Relaxed structures from a DFT study of the etch step *TiF3 + *F → TiF4(g) (the Ti is an adatom, and takes F from the terrace) on Ti(0001) with 0.8 F per nm² on its terrace

They can include metastable forms and reference structures, such as a clean host or a free molecule. Learned potentials proposed many of the starting structures, and made any amorphous part.

A slab (F4Ti65, net moment 7.1 μB), relaxed in r2SCAN+rVV10 with the first 32 atoms held:
69
Lattice="11.7103 0 0 -5.8552 10.1414 0 0 0 22.5" pbc="T T F"
Ti 0 1.69 6
Ti 2.928 1.69 6
Ti 5.855 1.69 6
Ti 8.783 1.69 6
Ti -1.464 4.226 6
Ti 1.464 4.226 6
Ti 4.391 4.226 6
Ti 7.319 4.226 6
Ti -2.928 6.761 6
Ti 0 6.761 6
Ti 2.928 6.761 6
Ti 5.855 6.761 6
Ti -4.391 9.296 6
Ti -1.464 9.296 6
Ti 1.464 9.296 6
Ti 4.391 9.296 6
Ti 1.464 0.845 8.313
Ti 4.391 0.845 8.313
Ti 7.319 0.845 8.313
Ti 10.246 0.845 8.313
Ti 0 3.381 8.313
Ti 2.928 3.381 8.313
Ti 5.855 3.381 8.313
Ti 8.783 3.381 8.313
Ti -1.464 5.916 8.313
Ti 1.464 5.916 8.313
Ti 4.391 5.916 8.313
Ti 7.319 5.916 8.313
Ti -2.928 8.451 8.313
Ti 0 8.451 8.313
Ti 2.928 8.451 8.313
Ti 5.855 8.451 8.313
Ti 4.372 4.018 10.606
Ti 2.754 6.849 10.62
Ti 6.006 6.889 10.556
Ti -0.018 1.679 10.708
Ti 8.772 1.689 10.708
Ti 7.168 4.274 10.75
Ti 2.836 1.693 10.762
Ti 5.897 1.762 10.844
Ti -1.501 4.267 10.79
Ti 1.577 4.28 10.822
Ti -2.842 6.739 10.763
Ti 0.013 6.658 10.817
Ti -4.449 9.305 10.823
Ti -1.459 9.314 10.765
Ti 1.511 9.348 10.773
Ti 4.37 9.175 10.853
Ti 4.478 5.898 12.304
Ti 4.366 0.883 12.928
Ti 10.223 0.873 12.888
Ti 0 3.363 12.899
Ti 8.636 3.375 12.871
Ti 7.273 5.97 12.877
Ti 0.046 8.436 12.906
Ti 1.407 0.862 12.96
Ti 7.351 0.852 12.968
Ti -1.432 5.912 13.05
Ti -2.942 8.436 12.952
Ti 3.025 3.422 13.06
Ti 2.952 8.277 13.137
Ti 1.597 5.868 13.185
Ti 5.773 8.338 13.166
Ti 5.772 3.575 13.35
F -0.015 4.968 14.208
Ti 4.255 5.956 14.615
F 2.582 4.665 14.668
F 4.444 7.962 14.795
F 5.094 4.139 15.112

A slab (F4Ti65, net moment 6.5 μB), relaxed in r2SCAN+rVV10 with the first 32 atoms held:
69
Lattice="11.7103 0 0 -5.8552 10.1414 0 0 0 22.5" pbc="T T F"
Ti 0 1.69 6
Ti 2.928 1.69 6
Ti 5.855 1.69 6
Ti 8.783 1.69 6
Ti -1.464 4.226 6
Ti 1.464 4.226 6
Ti 4.391 4.226 6
Ti 7.319 4.226 6
Ti -2.928 6.761 6
Ti 0 6.761 6
Ti 2.928 6.761 6
Ti 5.855 6.761 6
Ti -4.391 9.296 6
Ti -1.464 9.296 6
Ti 1.464 9.296 6
Ti 4.391 9.296 6
Ti 1.464 0.845 8.313
Ti 4.391 0.845 8.313
Ti 7.319 0.845 8.313
Ti 10.246 0.845 8.313
Ti 0 3.381 8.313
Ti 2.928 3.381 8.313
Ti 5.855 3.381 8.313
Ti 8.783 3.381 8.313
Ti -1.464 5.916 8.313
Ti 1.464 5.916 8.313
Ti 4.391 5.916 8.313
Ti 7.319 5.916 8.313
Ti -2.928 8.451 8.313
Ti 0 8.451 8.313
Ti 2.928 8.451 8.313
Ti 5.855 8.451 8.313
Ti 2.906 1.483 10.584
Ti 1.277 4.307 10.556
Ti 4.585 4.331 10.64
Ti 8.799 1.682 10.71
Ti 2.964 6.623 10.744
Ti -2.91 6.747 10.746
Ti 1.451 9.255 10.726
Ti 5.73 1.771 10.84
Ti 7.316 4.128 10.814
Ti -1.475 4.175 10.81
Ti 0.005 6.823 10.782
Ti 5.805 6.818 10.814
Ti -4.476 9.326 10.822
Ti -1.384 9.341 10.755
Ti 4.404 9.3 10.777
Ti 0.101 1.759 10.855
Ti 2.874 3.378 12.276
Ti 7.343 0.835 12.859
Ti 10.245 0.856 12.944
Ti 1.504 5.846 12.921
Ti 7.318 5.918 12.895
Ti 2.904 8.351 12.879
Ti -2.896 8.489 12.882
Ti 8.782 3.319 12.967
Ti -1.432 5.899 12.963
Ti -0.007 8.508 12.984
Ti 4.27 0.959 13.094
Ti 0.142 3.421 13.142
Ti 5.819 8.467 13.051
Ti 1.502 0.956 13.2
Ti 4.336 5.806 13.152
Ti 5.719 3.408 13.255
F 11.655 0.021 14.237
Ti 2.975 3.182 14.583
F 4.808 2.12 14.728
F 1.095 2.461 14.81
F 4.647 4.55 14.765

A slab (F4Ti65, net moment 6.6 μB), relaxed in r2SCAN+rVV10 with the first 32 atoms held:
69
Lattice="11.7103 0 0 -5.8552 10.1414 0 0 0 22.5" pbc="T T F"
Ti 0 1.69 6
Ti 2.928 1.69 6
Ti 5.855 1.69 6
Ti 8.783 1.69 6
Ti -1.464 4.226 6
Ti 1.464 4.226 6
Ti 4.391 4.226 6
Ti 7.319 4.226 6
Ti -2.928 6.761 6
Ti 0 6.761 6
Ti 2.928 6.761 6
Ti 5.855 6.761 6
Ti -4.391 9.296 6
Ti -1.464 9.296 6
Ti 1.464 9.296 6
Ti 4.391 9.296 6
Ti 1.464 0.845 8.313
Ti 4.391 0.845 8.313
Ti 7.319 0.845 8.313
Ti 10.246 0.845 8.313
Ti 0 3.381 8.313
Ti 2.928 3.381 8.313
Ti 5.855 3.381 8.313
Ti 8.783 3.381 8.313
Ti -1.464 5.916 8.313
Ti 1.464 5.916 8.313
Ti 4.391 5.916 8.313
Ti 7.319 5.916 8.313
Ti -2.928 8.451 8.313
Ti 0 8.451 8.313
Ti 2.928 8.451 8.313
Ti 5.855 8.451 8.313
Ti 2.933 1.498 10.572
Ti 1.292 4.332 10.562
Ti 8.818 1.67 10.718
Ti 4.569 4.306 10.681
Ti 2.965 6.641 10.734
Ti -2.912 6.721 10.732
Ti 1.457 9.266 10.723
Ti 0.111 1.795 10.842
Ti 7.327 4.133 10.813
Ti -1.425 4.173 10.833
Ti 5.79 6.799 10.826
Ti -0.008 6.857 10.765
Ti -4.471 9.259 10.776
Ti 4.437 9.326 10.792
Ti -1.399 9.366 10.782
Ti 5.765 1.77 10.855
Ti 2.788 3.338 12.333
Ti 7.37 0.841 12.871
Ti -1.43 5.915 12.95
Ti 1.467 5.875 12.882
Ti 7.313 5.914 12.9
Ti -2.887 8.448 12.862
Ti 2.921 8.38 12.867
Ti 1.562 0.831 12.969
Ti 10.313 0.9 12.962
Ti 8.804 3.325 12.961
Ti 0.006 8.533 12.992
Ti 4.297 0.999 13.127
Ti 4.295 5.81 13.135
Ti 5.821 8.444 13.07
Ti 5.733 3.428 13.26
Ti 0.201 3.44 13.356
F 0.057 0.056 14.204
Ti 2.956 3.314 14.665
F 4.772 2.167 14.757
F 4.684 4.594 14.758
F 1.054 3.29 15.184

A slab (F4Ti65, net moment 6.4 μB), relaxed in r2SCAN+rVV10 with the first 32 atoms held:
69
Lattice="11.7103 0 0 -5.8552 10.1414 0 0 0 22.5" pbc="T T F"
Ti 0 1.69 6
Ti 2.928 1.69 6
Ti 5.855 1.69 6
Ti 8.783 1.69 6
Ti -1.464 4.226 6
Ti 1.464 4.226 6
Ti 4.391 4.226 6
Ti 7.319 4.226 6
Ti -2.928 6.761 6
Ti 0 6.761 6
Ti 2.928 6.761 6
Ti 5.855 6.761 6
Ti -4.391 9.296 6
Ti -1.464 9.296 6
Ti 1.464 9.296 6
Ti 4.391 9.296 6
Ti 1.464 0.845 8.313
Ti 4.391 0.845 8.313
Ti 7.319 0.845 8.313
Ti 10.246 0.845 8.313
Ti 0 3.381 8.313
Ti 2.928 3.381 8.313
Ti 5.855 3.381 8.313
Ti 8.783 3.381 8.313
Ti -1.464 5.916 8.313
Ti 1.464 5.916 8.313
Ti 4.391 5.916 8.313
Ti 7.319 5.916 8.313
Ti -2.928 8.451 8.313
Ti 0 8.451 8.313
Ti 2.928 8.451 8.313
Ti 5.855 8.451 8.313
Ti 2.905 1.485 10.585
Ti 1.279 4.308 10.554
Ti 4.584 4.334 10.637
Ti 8.797 1.684 10.712
Ti 2.962 6.625 10.744
Ti -2.91 6.747 10.745
Ti 1.449 9.258 10.726
Ti 5.728 1.773 10.842
Ti 7.314 4.131 10.814
Ti -1.474 4.176 10.808
Ti 0.005 6.823 10.782
Ti 5.803 6.821 10.813
Ti -4.476 9.326 10.822
Ti -1.387 9.341 10.756
Ti 4.403 9.302 10.776
Ti 0.099 1.76 10.855
Ti 2.878 3.377 12.275
Ti 7.342 0.835 12.861
Ti 10.243 0.857 12.945
Ti 1.506 5.845 12.923
Ti 7.316 5.922 12.896
Ti 2.903 8.352 12.879
Ti -2.9 8.485 12.883
Ti 8.783 3.323 12.967
Ti -1.433 5.899 12.962
Ti -0.007 8.508 12.984
Ti 5.815 8.468 13.05
Ti 4.272 0.954 13.096
Ti 0.141 3.421 13.142
Ti 1.501 0.954 13.199
Ti 4.339 5.799 13.153
Ti 5.72 3.401 13.259
F 11.653 0.022 14.236
Ti 2.978 3.18 14.584
F 4.81 2.113 14.732
F 1.098 2.46 14.808
F 4.653 4.544 14.768

A slab (Ti64, net moment 4.7 μB), relaxed in r2SCAN+rVV10 with the first 32 atoms held:
64
Lattice="11.7103 0 0 -5.8552 10.1414 0 0 0 22.5" pbc="T T F"
Ti 0 1.69 6
Ti 2.928 1.69 6
Ti 5.855 1.69 6
Ti 8.783 1.69 6
Ti -1.464 4.226 6
Ti 1.464 4.226 6
Ti 4.391 4.226 6
Ti 7.319 4.226 6
Ti -2.928 6.761 6
Ti 0 6.761 6
Ti 2.928 6.761 6
Ti 5.855 6.761 6
Ti -4.391 9.296 6
Ti -1.464 9.296 6
Ti 1.464 9.296 6
Ti 4.391 9.296 6
Ti 1.464 0.845 8.313
Ti 4.391 0.845 8.313
Ti 7.319 0.845 8.313
Ti 10.246 0.845 8.313
Ti 0 3.381 8.313
Ti 2.928 3.381 8.313
Ti 5.855 3.381 8.313
Ti 8.783 3.381 8.313
Ti -1.464 5.916 8.313
Ti 1.464 5.916 8.313
Ti 4.391 5.916 8.313
Ti 7.319 5.916 8.313
Ti -2.928 8.451 8.313
Ti 0 8.451 8.313
Ti 2.928 8.451 8.313
Ti 5.855 8.451 8.313
Ti 2.927 1.627 10.733
Ti 1.408 4.259 10.734
Ti 4.447 4.258 10.736
Ti 0.039 1.712 10.762
Ti 5.818 1.713 10.761
Ti 8.784 1.697 10.765
Ti -1.467 4.204 10.771
Ti 7.322 4.203 10.771
Ti 2.928 6.719 10.762
Ti -2.928 6.756 10.789
Ti 0.014 6.776 10.772
Ti 5.842 6.776 10.771
Ti -4.41 9.303 10.772
Ti -1.443 9.302 10.773
Ti 1.454 9.291 10.764
Ti 4.402 9.291 10.765
Ti 2.925 3.381 12.79
Ti 7.3 0.856 12.94
Ti 10.266 0.857 12.942
Ti 2.928 8.433 12.94
Ti 1.447 0.855 12.985
Ti 4.408 0.857 12.983
Ti 0.001 3.359 12.986
Ti 5.853 3.36 12.986
Ti 8.782 3.402 12.975
Ti -1.433 5.896 12.956
Ti 1.482 5.926 12.984
Ti 4.374 5.927 12.984
Ti 7.29 5.896 12.956
Ti -0.017 8.441 12.979
Ti 5.874 8.44 12.978
Ti -2.927 8.482 12.955

A slab (F4Ti65, net moment 4.6 μB), relaxed in r2SCAN+rVV10 with the first 32 atoms held:
69
Lattice="11.7103 0 0 -5.8552 10.1414 0 0 0 22.5" pbc="T T F"
Ti 0 1.69 6
Ti 2.928 1.69 6
Ti 5.855 1.69 6
Ti 8.783 1.69 6
Ti -1.464 4.226 6
Ti 1.464 4.226 6
Ti 4.391 4.226 6
Ti 7.319 4.226 6
Ti -2.928 6.761 6
Ti 0 6.761 6
Ti 2.928 6.761 6
Ti 5.855 6.761 6
Ti -4.391 9.296 6
Ti -1.464 9.296 6
Ti 1.464 9.296 6
Ti 4.391 9.296 6
Ti 1.464 0.845 8.313
Ti 4.391 0.845 8.313
Ti 7.319 0.845 8.313
Ti 10.246 0.845 8.313
Ti 0 3.381 8.313
Ti 2.928 3.381 8.313
Ti 5.855 3.381 8.313
Ti 8.783 3.381 8.313
Ti -1.464 5.916 8.313
Ti 1.464 5.916 8.313
Ti 4.391 5.916 8.313
Ti 7.319 5.916 8.313
Ti -2.928 8.451 8.313
Ti 0 8.451 8.313
Ti 2.928 8.451 8.313
Ti 5.855 8.451 8.313
Ti 4.381 4.02 10.629
Ti 2.741 6.85 10.635
Ti 6.04 6.859 10.558
Ti -0.022 1.665 10.714
Ti 8.802 1.677 10.745
Ti -1.526 4.259 10.744
Ti -2.814 6.757 10.737
Ti 2.823 1.701 10.768
Ti 5.892 1.749 10.841
Ti 7.192 4.234 10.771
Ti 1.578 4.299 10.815
Ti 0.035 6.653 10.817
Ti 4.399 9.119 10.809
Ti -4.483 9.289 10.831
Ti -1.489 9.347 10.756
Ti 1.525 9.36 10.768
Ti 4.51 5.929 12.323
Ti -0.03 3.359 12.843
Ti 7.336 5.96 12.832
Ti 10.245 0.73 12.912
Ti 4.354 0.937 12.942
Ti 8.709 3.373 12.915
Ti -2.955 8.441 12.932
Ti -0.007 8.464 12.854
Ti 1.409 0.834 12.971
Ti 7.339 0.88 12.987
Ti -1.411 5.881 13.009
Ti 2.985 3.438 13.058
Ti 2.892 8.319 13.079
Ti 1.608 5.902 13.234
Ti 5.803 3.595 13.336
Ti 5.763 8.242 13.346
F 2.644 4.636 14.72
Ti 4.301 5.916 14.692
F 2.629 7.126 14.765
F 5.33 4.294 15.155
F 5.34 7.526 15.174

A slab (F4Ti65, net moment 4.3 μB), relaxed in r2SCAN+rVV10 with the first 32 atoms held:
69
Lattice="11.7103 0 0 -5.8552 10.1414 0 0 0 22.5" pbc="T T F"
Ti 0 1.69 6
Ti 2.928 1.69 6
Ti 5.855 1.69 6
Ti 8.783 1.69 6
Ti -1.464 4.226 6
Ti 1.464 4.226 6
Ti 4.391 4.226 6
Ti 7.319 4.226 6
Ti -2.928 6.761 6
Ti 0 6.761 6
Ti 2.928 6.761 6
Ti 5.855 6.761 6
Ti -4.391 9.296 6
Ti -1.464 9.296 6
Ti 1.464 9.296 6
Ti 4.391 9.296 6
Ti 1.464 0.845 8.313
Ti 4.391 0.845 8.313
Ti 7.319 0.845 8.313
Ti 10.246 0.845 8.313
Ti 0 3.381 8.313
Ti 2.928 3.381 8.313
Ti 5.855 3.381 8.313
Ti 8.783 3.381 8.313
Ti -1.464 5.916 8.313
Ti 1.464 5.916 8.313
Ti 4.391 5.916 8.313
Ti 7.319 5.916 8.313
Ti -2.928 8.451 8.313
Ti 0 8.451 8.313
Ti 2.928 8.451 8.313
Ti 5.855 8.451 8.313
Ti 4.396 4.031 10.592
Ti 6.059 6.836 10.588
Ti 2.724 6.867 10.584
Ti -0.004 1.675 10.724
Ti 8.795 1.659 10.733
Ti -1.454 4.228 10.707
Ti 2.859 1.714 10.789
Ti 5.918 1.721 10.81
Ti 1.588 4.302 10.84
Ti 7.218 4.276 10.815
Ti -2.886 6.681 10.787
Ti 0.01 6.669 10.811
Ti 4.397 9.118 10.773
Ti -4.479 9.31 10.811
Ti -1.496 9.318 10.755
Ti 1.52 9.362 10.772
Ti 4.402 5.984 12.249
Ti 10.266 0.728 12.891
Ti 4.394 0.902 12.943
Ti 0.008 3.373 12.873
Ti 8.812 3.364 12.865
Ti -2.963 8.416 12.918
Ti 0 8.461 12.865
Ti 1.435 0.859 12.968
Ti 7.359 0.886 12.993
Ti -1.435 5.849 12.98
Ti 3.043 3.489 13.104
Ti 5.795 3.523 13.121
Ti 7.246 5.919 13.091
Ti 2.914 8.334 13.082
Ti 1.63 5.936 13.247
Ti 5.775 8.287 13.256
Ti 4.358 5.908 14.555
F 2.65 4.689 14.743
F 6.23 4.936 14.688
F 2.685 7.165 14.764
F 5.49 7.511 15.046

A slab (F4Ti65, net moment 4.3 μB), relaxed in r2SCAN+rVV10 with the first 32 atoms held:
69
Lattice="11.7103 0 0 -5.8552 10.1414 0 0 0 22.5" pbc="T T F"
Ti 0 1.69 6
Ti 2.928 1.69 6
Ti 5.855 1.69 6
Ti 8.783 1.69 6
Ti -1.464 4.226 6
Ti 1.464 4.226 6
Ti 4.391 4.226 6
Ti 7.319 4.226 6
Ti -2.928 6.761 6
Ti 0 6.761 6
Ti 2.928 6.761 6
Ti 5.855 6.761 6
Ti -4.391 9.296 6
Ti -1.464 9.296 6
Ti 1.464 9.296 6
Ti 4.391 9.296 6
Ti 1.464 0.845 8.313
Ti 4.391 0.845 8.313
Ti 7.319 0.845 8.313
Ti 10.246 0.845 8.313
Ti 0 3.381 8.313
Ti 2.928 3.381 8.313
Ti 5.855 3.381 8.313
Ti 8.783 3.381 8.313
Ti -1.464 5.916 8.313
Ti 1.464 5.916 8.313
Ti 4.391 5.916 8.313
Ti 7.319 5.916 8.313
Ti -2.928 8.451 8.313
Ti 0 8.451 8.313
Ti 2.928 8.451 8.313
Ti 5.855 8.451 8.313
Ti 4.392 4 10.584
Ti 2.737 6.876 10.619
Ti 6.026 6.882 10.58
Ti 0.019 1.709 10.736
Ti 8.77 1.71 10.72
Ti -1.453 4.219 10.749
Ti -1.478 9.271 10.742
Ti 2.865 1.728 10.795
Ti 5.945 1.704 10.782
Ti 1.586 4.299 10.781
Ti 7.174 4.307 10.807
Ti -2.956 6.671 10.814
Ti -0.022 6.684 10.789
Ti 4.369 9.165 10.828
Ti 1.54 9.342 10.819
Ti -4.448 9.365 10.77
Ti 4.447 5.905 12.251
Ti 4.41 0.841 12.87
Ti 10.245 0.879 12.869
Ti 0.088 3.436 12.925
Ti 8.732 3.423 12.893
Ti -2.989 8.429 12.909
Ti 0.018 8.442 12.896
Ti 1.44 0.87 12.986
Ti 7.385 0.865 12.993
Ti -1.476 5.882 12.986
Ti 5.72 3.409 13.119
Ti 3.024 3.497 13.113
Ti 1.597 5.947 13.092
Ti 5.828 8.394 13.068
Ti 7.165 5.909 13.248
Ti 2.998 8.326 13.241
Ti 4.412 5.966 14.565
F 4.411 3.898 14.745
F 4.679 8.049 14.733
F 2.524 6.81 14.753
F 6.348 5.793 15.049
